Relaxed structures from a DFT study of the Σ97 (978)[11-2] symmetric tilt grain boundary in bcc Mo

They can include metastable forms and reference structures, such as a clean host or a free molecule. Learned potentials proposed many of the starting structures, and made any amorphous part.

One form of the boundary (Mo112), relaxed in r2SCAN:
112
Lattice="7.7178 0 0 2.5726 8.958 0 0 0 25.8544" pbc="T T T"
Mo 4.609 0.985 0.119
Mo 3.329 7.72 0.348
Mo 7.174 5.504 0.58
Mo 3.333 3.298 0.793
Mo 7.183 1.092 1.034
Mo 5.898 7.821 1.251
Mo 2.034 5.595 1.476
Mo 5.889 3.388 1.712
Mo 2.041 1.171 1.933
Mo 8.471 7.908 2.104
Mo 4.617 5.711 2.407
Mo 8.463 3.477 2.627
Mo 4.611 1.26 2.853
Mo 3.346 8.009 3.046
Mo 7.161 5.775 3.284
Mo 3.321 3.58 3.472
Mo 7.174 1.393 3.751
Mo 5.871 8.111 4.01
Mo 2.051 5.879 4.175
Mo 5.921 3.66 4.447
Mo 2.021 1.421 4.609
Mo 8.509 8.15 4.642
Mo 4.58 6.096 5.198
Mo 8.368 3.769 5.439
Mo 4.59 1.616 5.67
Mo 3.26 8.335 5.776
Mo 3.295 3.887 5.936
Mo 7.182 6.09 5.87
Mo 8.272 8.569 6.991
Mo 1.881 1.789 7.115
Mo 5.738 4.063 7.171
Mo 1.917 6.286 7.202
Mo 5.615 8.431 7.416
Mo 7.001 1.813 7.718
Mo 3.091 4.051 8.318
Mo 6.946 6.232 8.402
Mo 3.14 8.419 8.534
Mo 4.407 1.708 8.71
Mo 8.215 3.919 8.922
Mo 4.39 6.159 9.209
Mo 8.258 8.34 9.461
Mo 1.832 1.578 9.663
Mo 5.701 3.8 9.866
Mo 1.811 6.045 10.114
Mo 5.678 8.257 10.332
Mo 6.968 1.519 10.527
Mo 3.112 3.723 10.832
Mo 6.971 5.939 11.021
Mo 3.103 8.16 11.239
Mo 4.399 1.409 11.445
Mo 8.249 3.631 11.679
Mo 4.395 5.859 11.908
Mo 8.26 8.074 12.153
Mo 1.811 1.321 12.359
Mo 5.686 3.533 12.592
Mo 1.823 5.759 12.826
Mo 5.681 7.973 13.046
Mo 6.961 1.238 13.275
Mo 3.117 3.454 13.508
Mo 6.958 5.661 13.72
Mo 3.108 7.866 13.962
Mo 4.393 1.137 14.179
Mo 8.257 3.363 14.403
Mo 4.401 5.57 14.64
Mo 8.249 7.787 14.86
Mo 1.819 1.05 15.031
Mo 5.673 3.247 15.334
Mo 1.827 5.481 15.554
Mo 5.679 7.698 15.78
Mo 6.945 0.949 15.973
Mo 3.129 3.183 16.211
Mo 6.969 5.378 16.399
Mo 3.117 7.565 16.678
Mo 4.42 0.847 16.937
Mo 8.24 3.079 17.102
Mo 4.369 5.298 17.375
Mo 8.27 7.537 17.537
Mo 1.781 0.808 17.57
Mo 5.71 2.862 18.125
Mo 1.922 5.19 18.367
Mo 5.7 7.342 18.597
Mo 7.031 0.623 18.703
Mo 3.109 2.868 18.798
Mo 6.995 5.071 18.863
Mo 2.019 0.389 19.918
Mo 8.409 7.169 20.042
Mo 8.374 2.672 20.129
Mo 4.553 4.895 20.098
Mo 4.675 0.527 20.343
Mo 3.289 7.145 20.645
Mo 7.199 4.907 21.245
Mo 3.345 2.726 21.33
Mo 7.15 0.539 21.461
Mo 5.883 7.25 21.638
Mo 2.075 5.039 21.849
Mo 5.901 2.799 22.136
Mo 2.032 0.618 22.388
Mo 8.459 7.38 22.591
Mo 4.589 5.158 22.793
Mo 8.479 2.913 23.041
Mo 4.612 0.701 23.26
Mo 3.322 7.439 23.454
Mo 7.179 5.235 23.759
Mo 3.319 3.019 23.948
Mo 7.187 0.798 24.166
Mo 5.892 7.549 24.372
Mo 2.042 5.327 24.606
Mo 5.896 3.099 24.835
Mo 2.031 0.884 25.08
Mo 8.48 7.637 25.286
Mo 4.604 5.425 25.519
Mo 8.467 3.199 25.754

One form of the boundary (Mo114), relaxed in r2SCAN:
114
Lattice="7.7178 0 0 2.5726 8.958 0 0 0 26.2879" pbc="T T T"
Mo 4.606 0.925 0.162
Mo 3.319 7.673 0.37
Mo 7.194 5.454 0.599
Mo 3.319 3.23 0.826
Mo 7.185 1.029 1.081
Mo 5.903 7.779 1.283
Mo 2.033 5.547 1.495
Mo 5.893 3.321 1.739
Mo 2.03 1.119 1.965
Mo 8.465 7.863 2.165
Mo 4.622 5.633 2.332
Mo 8.464 3.425 2.671
Mo 4.611 1.211 2.902
Mo 3.332 7.968 3.093
Mo 7.206 5.718 3.294
Mo 3.298 3.506 3.506
Mo 7.181 1.329 3.811
Mo 5.865 8.107 4.026
Mo 2.009 5.848 4.224
Mo 5.954 3.555 4.505
Mo 2.037 1.418 4.68
Mo 4.646 5.88 4.811
Mo 8.464 8.109 4.751
Mo 8.379 3.779 5.543
Mo 4.562 1.614 5.775
Mo 3.211 8.455 5.903
Mo 3.299 3.888 6.027
Mo 7.13 6.094 5.965
Mo 4.385 6.44 7.098
Mo 8.298 8.6 7.15
Mo 1.851 1.822 7.253
Mo 5.723 4.099 7.305
Mo 9.474 6.28 7.545
Mo 5.713 8.594 7.811
Mo 6.993 1.849 7.918
Mo 3.06 4.083 8.491
Mo 6.982 6.277 8.618
Mo 3.108 8.507 8.793
Mo 4.42 1.776 8.9
Mo 8.192 3.944 9.155
Mo 4.403 6.176 9.55
Mo 8.275 8.406 9.686
Mo 1.823 1.64 9.88
Mo 5.696 3.841 10.096
Mo 1.806 6.096 10.379
Mo 5.692 8.331 10.574
Mo 6.964 1.568 10.763
Mo 3.1 3.77 11.05
Mo 6.975 5.998 11.269
Mo 3.108 8.219 11.488
Mo 4.396 1.471 11.687
Mo 8.244 3.685 11.913
Mo 4.396 5.914 12.184
Mo 8.26 8.134 12.396
Mo 1.812 1.373 12.602
Mo 5.682 3.583 12.817
Mo 1.823 5.812 13.077
Mo 5.684 8.033 13.306
Mo 6.971 1.285 13.514
Mo 3.096 3.504 13.743
Mo 6.971 5.728 13.97
Mo 3.105 7.929 14.225
Mo 4.388 1.179 14.427
Mo 8.258 3.411 14.639
Mo 4.397 5.637 14.883
Mo 8.261 7.839 15.109
Mo 1.826 1.095 15.309
Mo 5.668 3.325 15.476
Mo 1.827 5.533 15.815
Mo 5.68 7.747 16.046
Mo 6.958 0.99 16.237
Mo 3.084 3.24 16.438
Mo 6.992 5.452 16.65
Mo 3.11 7.629 16.955
Mo 4.426 0.851 17.17
Mo 8.281 3.11 17.368
Mo 4.336 5.403 17.649
Mo 8.254 7.54 17.824
Mo 1.826 0.849 17.895
Mo 5.644 3.078 17.955
Mo 1.911 5.179 18.687
Mo 5.729 7.344 18.919
Mo 7.08 0.503 19.047
Mo 3.161 2.864 19.109
Mo 6.992 5.07 19.171
Mo 5.906 2.518 20.242
Mo 1.992 0.358 20.294
Mo 4.568 4.859 20.449
Mo 8.44 7.136 20.397
Mo 0.817 2.678 20.689
Mo 4.578 0.364 20.955
Mo 3.297 7.109 21.062
Mo 7.23 4.875 21.635
Mo 3.308 2.681 21.761
Mo 7.182 0.451 21.937
Mo 5.871 7.182 22.044
Mo 2.099 5.014 22.299
Mo 5.888 2.782 22.694
Mo 2.015 0.552 22.83
Mo 8.467 7.318 23.024
Mo 4.594 5.117 23.24
Mo 8.484 2.862 23.523
Mo 4.598 0.627 23.718
Mo 3.326 7.39 23.907
Mo 7.19 5.188 24.194
Mo 3.316 2.96 24.413
Mo 7.182 0.739 24.632
Mo 5.894 7.487 24.831
Mo 2.046 5.273 25.057
Mo 5.895 3.044 25.328
Mo 2.03 0.824 25.54
Mo 8.479 7.585 25.746
Mo 4.608 5.375 25.961
Mo 8.467 3.146 26.221

One form of the boundary (Mo108), relaxed in r2SCAN:
108
Lattice="7.7178 0 0 2.5726 8.958 0 0 0 24.9665" pbc="T T T"
Mo 9.652 8.012 0.096
Mo 5.797 5.787 0.331
Mo 1.929 3.576 0.549
Mo 5.801 1.362 0.764
Mo 4.511 8.106 1.023
Mo 8.366 5.881 1.237
Mo 4.509 3.663 1.468
Mo 0.658 1.449 1.687
Mo 7.08 8.176 1.909
Mo 3.228 5.984 2.094
Mo 7.072 3.772 2.38
Mo 3.203 1.544 2.607
Mo 9.664 8.288 2.803
Mo 5.815 6.052 3.048
Mo 1.937 3.837 3.229
Mo 5.797 1.629 3.399
Mo 4.509 8.461 3.795
Mo 8.33 6.144 4.028
Mo 4.51 3.956 4.231
Mo 0.649 1.723 4.38
Mo 7.089 8.44 4.475
Mo 3.219 6.288 4.585
Mo 7.084 4.058 5.207
Mo 5.778 1.81 5.829
Mo 1.981 3.959 5.769
Mo 5.758 6.266 5.774
Mo 9.659 8.479 5.766
Mo 3.119 1.591 6.077
Mo 3.208 6.064 6.973
Mo 7.078 8.29 7.022
Mo 0.661 1.547 7.151
Mo 4.537 3.772 7.307
Mo 8.279 5.932 7.507
Mo 4.48 8.215 7.81
Mo 5.793 1.392 8.204
Mo 1.903 3.619 8.311
Mo 5.825 5.839 8.486
Mo 9.643 8.062 8.741
Mo 3.194 1.336 8.964
Mo 7.071 3.555 9.187
Mo 3.212 5.754 9.457
Mo 7.061 7.957 9.641
Mo 0.641 1.236 9.872
Mo 4.494 3.446 10.087
Mo 8.352 5.664 10.314
Mo 4.5 7.885 10.527
Mo 5.781 1.129 10.803
Mo 1.926 3.352 11
Mo 5.782 5.57 11.224
Mo 9.634 7.784 11.452
Mo 3.211 1.044 11.68
Mo 7.065 3.266 11.889
Mo 3.213 5.473 12.14
Mo 7.064 7.687 12.363
Mo 0.639 0.946 12.579
Mo 4.493 3.171 12.815
Mo 8.361 5.382 13.033
Mo 4.489 7.596 13.247
Mo 5.78 0.852 13.507
Mo 1.924 3.077 13.72
Mo 5.781 5.295 13.952
Mo 9.632 7.509 14.17
Mo 3.21 0.782 14.392
Mo 7.062 2.974 14.578
Mo 3.218 5.186 14.863
Mo 7.087 7.415 15.09
Mo 0.627 0.67 15.286
Mo 4.475 2.906 15.531
Mo 8.353 5.121 15.713
Mo 4.493 7.329 15.882
Mo 5.782 0.497 16.278
Mo 1.961 2.814 16.511
Mo 5.78 5.002 16.714
Mo 9.642 7.235 16.864
Mo 3.201 0.518 16.959
Mo 7.072 2.67 17.068
Mo 3.206 4.9 17.69
Mo 0.632 0.479 18.25
Mo 4.532 2.692 18.258
Mo 8.309 4.999 18.253
Mo 4.512 7.148 18.312
Mo 7.171 7.367 18.56
Mo 3.213 0.668 19.505
Mo 7.082 2.894 19.456
Mo 9.629 7.411 19.634
Mo 5.754 5.186 19.79
Mo 2.011 3.026 19.99
Mo 5.811 0.743 20.293
Mo 4.497 7.566 20.688
Mo 8.387 5.339 20.794
Mo 4.465 3.119 20.97
Mo 0.648 0.896 21.225
Mo 7.096 7.622 21.447
Mo 3.22 5.403 21.67
Mo 7.078 3.204 21.94
Mo 3.229 1.001 22.124
Mo 9.65 7.722 22.356
Mo 5.796 5.512 22.57
Mo 1.938 3.294 22.797
Mo 5.791 1.073 23.01
Mo 4.51 7.829 23.287
Mo 8.364 5.606 23.483
Mo 4.508 3.388 23.707
Mo 0.656 1.174 23.935
Mo 7.079 7.914 24.164
Mo 3.225 5.692 24.372
Mo 7.077 3.485 24.623
Mo 3.226 1.271 24.847

One form of the boundary (Mo218), relaxed in r2SCAN:
218
Lattice="15.4356 0 0 2.5726 8.958 0 0 0 25.222" pbc="T T T"
Mo 7.201 7.79 0.051
Mo 15.005 7.79 0.088
Mo 3.369 5.597 0.278
Mo 11.118 5.561 0.314
Mo 7.232 3.379 0.487
Mo 14.983 3.356 0.564
Mo 3.339 1.153 0.749
Mo 11.15 1.144 0.762
Mo 9.807 7.884 0.962
Mo 17.548 7.898 0.986
Mo 5.917 5.698 1.169
Mo 13.718 5.658 1.236
Mo 9.83 3.443 1.412
Mo 2.085 3.461 1.454
Mo 5.93 1.242 1.614
Mo 13.708 1.24 1.714
Mo 12.424 7.965 1.838
Mo 4.647 8.01 1.904
Mo 8.518 5.779 2.082
Mo 16.257 5.767 2.15
Mo 4.638 3.557 2.315
Mo 12.432 3.535 2.375
Mo 8.55 1.324 2.507
Mo 0.8 1.34 2.63
Mo 7.192 8.081 2.765
Mo 15.014 8.074 2.829
Mo 11.107 5.834 2.96
Mo 3.369 5.883 3.007
Mo 7.224 3.659 3.1
Mo 14.963 3.645 3.352
Mo 3.346 1.434 3.514
Mo 11.146 1.452 3.474
Mo 9.792 8.152 3.645
Mo 17.524 8.199 3.755
Mo 5.945 5.977 3.885
Mo 13.735 5.898 3.989
Mo 2.099 3.719 4.145
Mo 9.86 3.7 4.081
Mo 5.957 1.482 4.195
Mo 12.409 8.244 4.392
Mo 13.69 1.562 4.521
Mo 4.647 8.349 4.715
Mo 8.498 6.13 4.82
Mo 16.195 6.072 5.014
Mo 4.605 3.831 5.132
Mo 8.498 1.605 5.178
Mo 12.389 3.81 5.174
Mo 0.732 1.597 5.353
Mo 7.175 8.352 5.389
Mo 7.275 3.9 5.541
Mo 11.061 6.116 5.477
Mo 3.372 6.177 5.516
Mo 14.952 8.386 5.483
Mo 11.177 1.841 6.396
Mo 5.716 1.794 6.643
Mo 1.833 3.995 6.658
Mo 9.66 3.978 6.721
Mo 5.782 6.229 6.723
Mo 13.471 6.235 6.723
Mo 17.362 8.508 6.728
Mo 12.226 8.609 6.747
Mo 9.524 8.448 6.911
Mo 3.067 1.698 7.005
Mo 14.615 3.866 7.077
Mo 6.845 3.997 7.857
Mo 3.026 6.179 7.906
Mo 10.772 6.215 7.929
Mo 6.903 8.381 7.991
Mo 14.747 8.365 8.036
Mo 0.49 1.622 8.068
Mo 8.253 1.691 8.144
Mo 12.137 3.855 8.219
Mo 4.283 3.846 8.413
Mo 15.878 6.031 8.523
Mo 8.192 6.108 8.661
Mo 4.337 8.306 8.772
Mo 13.36 1.568 8.896
Mo 5.595 1.519 9.142
Mo 12.07 8.239 9.07
Mo 1.737 3.72 9.236
Mo 9.514 3.749 9.335
Mo 13.405 5.894 9.465
Mo 5.575 6.018 9.56
Mo 17.209 8.21 9.711
Mo 9.452 8.214 9.777
Mo 3.005 1.442 9.949
Mo 10.818 1.468 9.908
Mo 14.633 3.636 10.114
Mo 6.889 3.664 10.313
Mo 3.019 5.887 10.448
Mo 10.797 5.846 10.47
Mo 14.675 8.084 10.639
Mo 6.872 8.106 10.665
Mo 0.459 1.343 10.822
Mo 8.207 1.354 10.879
Mo 12.093 3.54 11.047
Mo 4.287 3.569 11.117
Mo 8.179 5.805 11.334
Mo 15.918 5.769 11.303
Mo 4.302 8.02 11.553
Mo 12.089 7.99 11.591
Mo 13.36 1.251 11.725
Mo 5.585 1.265 11.804
Mo 1.739 3.468 12.002
Mo 9.496 3.459 12.002
Mo 13.379 5.663 12.216
Mo 5.577 5.709 12.258
Mo 9.468 7.916 12.451
Mo 17.204 7.907 12.468
Mo 3.003 1.168 12.699
Mo 10.807 1.168 12.662
Mo 6.89 3.397 12.925
Mo 14.639 3.361 12.889
Mo 10.776 5.579 13.098
Mo 3.025 5.602 13.175
Mo 6.858 7.814 13.374
Mo 14.669 7.805 13.36
Mo 0.46 1.06 13.597
Mo 8.201 1.074 13.573
Mo 4.29 3.3 13.847
Mo 12.091 3.26 13.78
Mo 8.179 5.515 14.023
Mo 15.923 5.497 14.065
Mo 12.079 7.716 14.225
Mo 4.3 7.718 14.325
Mo 5.584 0.994 14.449
Mo 13.361 0.948 14.515
Mo 9.491 3.179 14.693
Mo 1.752 3.192 14.761
Mo 13.37 5.401 14.926
Mo 5.576 5.423 14.986
Mo 9.458 7.634 15.118
Mo 17.208 7.618 15.241
Mo 2.995 0.884 15.44
Mo 10.816 0.877 15.376
Mo 6.901 3.125 15.571
Mo 14.639 3.076 15.618
Mo 10.784 5.299 15.711
Mo 3.045 5.313 15.963
Mo 6.863 7.506 16.085
Mo 14.662 7.524 16.125
Mo 8.216 0.806 16.256
Mo 0.484 0.759 16.366
Mo 12.064 2.981 16.496
Mo 4.274 3.06 16.6
Mo 8.148 5.258 16.692
Mo 15.909 5.239 16.756
Mo 12.051 7.476 16.807
Mo 5.599 0.714 17.003
Mo 4.318 7.396 17.132
Mo 13.361 0.609 17.326
Mo 9.51 2.828 17.431
Mo 1.813 2.886 17.625
Mo 13.403 5.127 17.743
Mo 5.619 5.148 17.785
Mo 9.51 7.353 17.789
Mo 10.833 0.606 18
Mo 17.276 7.361 17.964
Mo 3.057 0.572 18.094
Mo 6.947 2.842 18.088
Mo 14.636 2.781 18.127
Mo 10.733 5.058 18.152
Mo 6.832 7.117 19.007
Mo 0.647 0.45 19.339
Mo 4.538 2.723 19.334
Mo 12.227 2.729 19.334
Mo 8.348 4.98 19.332
Mo 16.175 4.963 19.269
Mo 12.292 7.164 19.254
Mo 5.782 0.349 19.358
Mo 8.484 0.51 19.522
Mo 14.941 7.26 19.616
Mo 3.394 5.092 19.688
Mo 7.236 2.743 20.54
Mo 14.982 2.779 20.517
Mo 11.163 4.961 20.468
Mo 3.261 0.593 20.647
Mo 11.105 0.577 20.603
Mo 17.519 7.336 20.679
Mo 5.871 5.103 20.83
Mo 9.755 7.267 20.755
Mo 13.726 5.113 21.024
Mo 2.13 2.927 21.134
Mo 9.816 2.85 21.272
Mo 13.671 0.652 21.383
Mo 4.648 7.39 21.507
Mo 5.938 0.719 21.681
Mo 16.271 5.238 21.847
Mo 12.413 7.439 21.753
Mo 8.494 5.209 21.946
Mo 4.603 3.064 22.076
Mo 12.433 2.94 22.171
Mo 0.799 0.748 22.322
Mo 8.556 0.744 22.388
Mo 7.19 7.49 22.519
Mo 15.003 7.516 22.56
Mo 3.375 5.322 22.725
Mo 11.119 5.294 22.924
Mo 7.211 3.112 23.081
Mo 14.99 3.071 23.059
Mo 3.333 0.874 23.25
Mo 11.136 0.852 23.277
Mo 17.549 7.615 23.433
Mo 9.801 7.604 23.49
Mo 5.915 5.418 23.658
Mo 13.722 5.389 23.728
Mo 2.09 3.19 23.914
Mo 9.829 3.153 23.945
Mo 13.706 0.939 24.164
Mo 5.919 0.968 24.202
Mo 4.648 7.707 24.336
Mo 12.424 7.693 24.415
Mo 8.512 5.499 24.613
Mo 16.269 5.49 24.613
Mo 4.629 3.295 24.827
Mo 12.432 3.249 24.869
Mo 8.54 1.042 25.062
Mo 0.804 1.051 25.079

The cleaved cell (Mo112), relaxed in r2SCAN:
112
Lattice="7.7178 0 0 2.5726 8.958 0 0 0 38.8544" pbc="T T F"
Mo 8.277 8.615 7.035
Mo 1.801 1.867 7.225
Mo 5.702 4.069 7.426
Mo 1.826 6.29 7.597
Mo 5.731 8.535 7.768
Mo 6.982 1.77 7.969
Mo 3.141 3.974 8.175
Mo 6.98 6.169 8.356
Mo 3.134 8.39 8.54
Mo 4.387 1.694 8.71
Mo 8.268 3.923 8.916
Mo 4.397 6.148 9.113
Mo 8.273 8.34 9.444
Mo 1.821 1.6 9.656
Mo 5.702 3.812 9.887
Mo 1.834 6.031 10.098
Mo 5.701 8.251 10.319
Mo 6.971 1.513 10.565
Mo 3.126 3.724 10.785
Mo 6.975 5.929 11.016
Mo 3.127 8.148 11.253
Mo 4.402 1.412 11.484
Mo 8.272 3.635 11.716
Mo 4.407 5.853 11.925
Mo 8.276 8.059 12.185
Mo 1.837 1.315 12.391
Mo 5.696 3.529 12.632
Mo 1.838 5.746 12.852
Mo 5.699 7.958 13.08
Mo 6.975 1.226 13.307
Mo 3.134 3.446 13.535
Mo 6.971 5.65 13.75
Mo 3.132 7.856 13.994
Mo 4.407 1.13 14.213
Mo 8.276 3.354 14.437
Mo 4.416 5.56 14.663
Mo 8.266 7.779 14.882
Mo 1.834 1.044 15.051
Mo 5.692 3.243 15.355
Mo 1.844 5.479 15.567
Mo 5.699 7.693 15.799
Mo 6.959 0.944 15.992
Mo 3.146 3.179 16.233
Mo 6.986 5.375 16.421
Mo 3.135 7.565 16.685
Mo 4.433 0.841 16.95
Mo 8.262 3.072 17.117
Mo 4.383 5.294 17.39
Mo 1.797 0.796 17.599
Mo 8.285 7.532 17.562
Mo 5.721 2.854 18.145
Mo 1.937 5.194 18.397
Mo 5.705 7.34 18.644
Mo 7.041 0.625 18.736
Mo 3.117 2.867 18.823
Mo 7.009 5.053 18.885
Mo 2.017 0.393 19.955
Mo 4.553 4.904 20.118
Mo 8.401 7.176 20.069
Mo 8.367 2.677 20.151
Mo 4.679 0.542 20.369
Mo 3.285 7.149 20.68
Mo 7.187 4.929 21.273
Mo 3.338 2.744 21.358
Mo 7.143 0.551 21.499
Mo 5.874 7.267 21.692
Mo 2.064 5.055 21.896
Mo 5.891 2.82 22.178
Mo 2.025 0.634 22.427
Mo 8.452 7.396 22.627
Mo 4.579 5.172 22.832
Mo 8.47 2.929 23.075
Mo 4.604 0.721 23.299
Mo 3.311 7.458 23.494
Mo 7.167 5.25 23.795
Mo 3.31 3.031 23.982
Mo 7.173 0.814 24.195
Mo 5.884 7.562 24.398
Mo 2.028 5.34 24.631
Mo 5.891 3.11 24.861
Mo 2.018 0.895 25.105
Mo 8.467 7.648 25.318
Mo 4.59 5.436 25.54
Mo 8.457 3.21 25.777
Mo 4.593 0.994 26.003
Mo 3.307 7.738 26.221
Mo 7.169 5.53 26.457
Mo 3.317 3.315 26.667
Mo 7.166 1.106 26.924
Mo 5.886 7.844 27.133
Mo 2.016 5.621 27.366
Mo 5.884 3.4 27.601
Mo 2.014 1.181 27.841
Mo 8.457 7.936 28.069
Mo 4.585 5.725 28.283
Mo 8.459 3.505 28.534
Mo 4.592 1.285 28.753
Mo 3.314 8.023 28.965
Mo 7.15 5.811 29.196
Mo 3.312 3.594 29.408
Mo 7.156 1.403 29.743
Mo 5.879 8.133 29.937
Mo 1.997 5.904 30.141
Mo 5.889 3.645 30.311
Mo 2.019 1.423 30.498
Mo 8.469 8.185 30.679
Mo 4.592 5.982 30.883
Mo 8.488 3.789 31.083
Mo 4.581 1.544 31.251
Mo 3.31 8.278 31.426
Mo 7.127 6.08 31.627
Mo 3.318 3.872 31.82

The cleaved cell (Mo112), relaxed in r2SCAN:
112
Lattice="7.7178 0 0 2.5726 8.958 0 0 0 38.8544" pbc="T T F"
Mo 1.926 1.786 6.933
Mo 5.737 3.991 7.126
Mo 1.923 6.187 7.326
Mo 5.764 8.416 7.494
Mo 7.097 1.7 7.668
Mo 3.204 3.896 7.869
Mo 7.079 6.098 8.072
Mo 3.202 8.292 8.258
Mo 4.501 1.555 8.438
Mo 8.325 3.82 8.607
Mo 4.491 6.047 8.816
Mo 8.336 8.272 9.014
Mo 1.924 1.507 9.342
Mo 5.761 3.725 9.559
Mo 1.923 5.936 9.786
Mo 5.779 8.155 9.997
Mo 7.066 1.417 10.217
Mo 3.194 3.636 10.47
Mo 7.066 5.846 10.685
Mo 3.198 8.054 10.913
Mo 4.495 1.314 11.151
Mo 8.343 3.536 11.384
Mo 4.494 5.76 11.619
Mo 8.352 7.976 11.829
Mo 1.92 1.221 12.074
Mo 5.78 3.438 12.302
Mo 1.921 5.657 12.531
Mo 5.778 7.866 12.746
Mo 7.058 1.127 12.979
Mo 3.214 3.349 13.204
Mo 7.064 5.563 13.425
Mo 3.202 7.765 13.667
Mo 4.498 1.031 13.887
Mo 8.353 3.258 14.111
Mo 4.504 5.469 14.337
Mo 8.348 7.682 14.56
Mo 1.922 0.945 14.73
Mo 5.772 3.149 15.024
Mo 1.935 5.384 15.237
Mo 5.78 7.599 15.476
Mo 7.039 0.851 15.674
Mo 3.219 3.089 15.899
Mo 7.068 5.284 16.093
Mo 3.227 7.478 16.356
Mo 4.519 0.747 16.624
Mo 8.349 2.967 16.772
Mo 4.48 5.198 17.057
Mo 8.369 7.425 17.212
Mo 1.889 0.693 17.276
Mo 5.78 2.781 17.809
Mo 2.029 5.149 18.08
Mo 7.101 0.549 18.407
Mo 5.776 7.244 18.395
Mo 3.18 2.799 18.473
Mo 7.123 4.931 18.545
Mo 2.02 0.409 19.65
Mo 8.374 7.223 19.743
Mo 8.368 2.714 19.782
Mo 4.554 4.957 19.796
Mo 4.655 0.615 20.088
Mo 3.254 7.204 20.375
Mo 7.103 5.076 20.934
Mo 3.293 2.851 21.01
Mo 7.108 0.642 21.164
Mo 5.834 7.368 21.413
Mo 2.011 5.146 21.58
Mo 5.859 2.917 21.852
Mo 1.986 0.728 22.109
Mo 8.416 7.493 22.304
Mo 4.526 5.262 22.524
Mo 8.421 3.039 22.732
Mo 4.565 0.826 22.978
Mo 3.268 7.549 23.178
Mo 7.126 5.344 23.474
Mo 3.27 3.126 23.654
Mo 7.134 0.911 23.875
Mo 5.847 7.658 24.095
Mo 1.977 5.437 24.313
Mo 5.851 3.208 24.539
Mo 1.967 1.003 24.781
Mo 8.436 7.75 24.997
Mo 4.544 5.528 25.223
Mo 8.421 3.308 25.452
Mo 4.553 1.097 25.681
Mo 3.27 7.833 25.899
Mo 7.124 5.619 26.145
Mo 3.274 3.413 26.343
Mo 7.123 1.205 26.611
Mo 5.851 7.939 26.781
Mo 1.975 5.721 27.052
Mo 5.851 3.503 27.274
Mo 1.971 1.288 27.514
Mo 8.427 8.03 27.736
Mo 4.54 5.814 27.964
Mo 8.425 3.601 28.211
Mo 4.547 1.388 28.422
Mo 3.284 8.126 28.652
Mo 7.111 5.914 28.879
Mo 3.286 3.696 29.093
Mo 7.104 1.499 29.439
Mo 5.856 8.221 29.522
Mo 1.96 5.996 29.832
Mo 5.869 3.766 30.01
Mo 1.952 1.562 30.214
Mo 8.454 8.279 30.396
Mo 4.538 6.054 30.608
Mo 8.445 3.874 30.774
Mo 4.513 1.642 30.975
Mo 3.299 8.362 31.169
Mo 7.085 6.199 31.373
Mo 3.3 3.943 31.538
Mo 5.871 8.468 31.922
